Relaxed crystal structures

TaAl (R-3m), relaxed in r2SCAN:
{"group": "R-3m", "cell": {"a": 5.114, "c": 42.962}, "sites": [["Ta", "6c", 0, 0, 0.1073], ["Ta", "6c", 0, 0, 0.2257], ["Ta", "6c", 0, 0, 0.3451], ["Ta", "6c", 0, 0, 0.4109], ["Ta", "6c", 0, 0, 0.469], ["Al", "3a", 0, 0, 0], ["Al", "9d", 0.5, 0, 0.5], ["Al", "18h", 0.4981, 0.5019, 0.3836]]}

MoAl (P-3m1), relaxed in r2SCAN:
{"group": "P-3m1", "cell": {"a": 4.464, "c": 5.253}, "sites": [["Mo", "1a", 0, 0, 0], ["Al", "1b", 0, 0, 0.5], ["Al", "2d", "1/3", "2/3", 0.2923], ["Mo", "2d", "1/3", "2/3", 0.8001]]}

HfAl (R-3m), relaxed in r2SCAN:
{"group": "R-3m", "cell": {"a": 5.317, "c": 45.26}, "sites": [["Hf", "6c", 0, 0, 0.1068], ["Hf", "6c", 0, 0, 0.2259], ["Hf", "6c", 0, 0, 0.3445], ["Hf", "6c", 0, 0, 0.4109], ["Hf", "6c", 0, 0, 0.4691], ["Al", "3a", 0, 0, 0], ["Al", "9d", 0.5, 0, 0.5], ["Al", "18h", 0.4977, 0.5023, 0.3819]]}
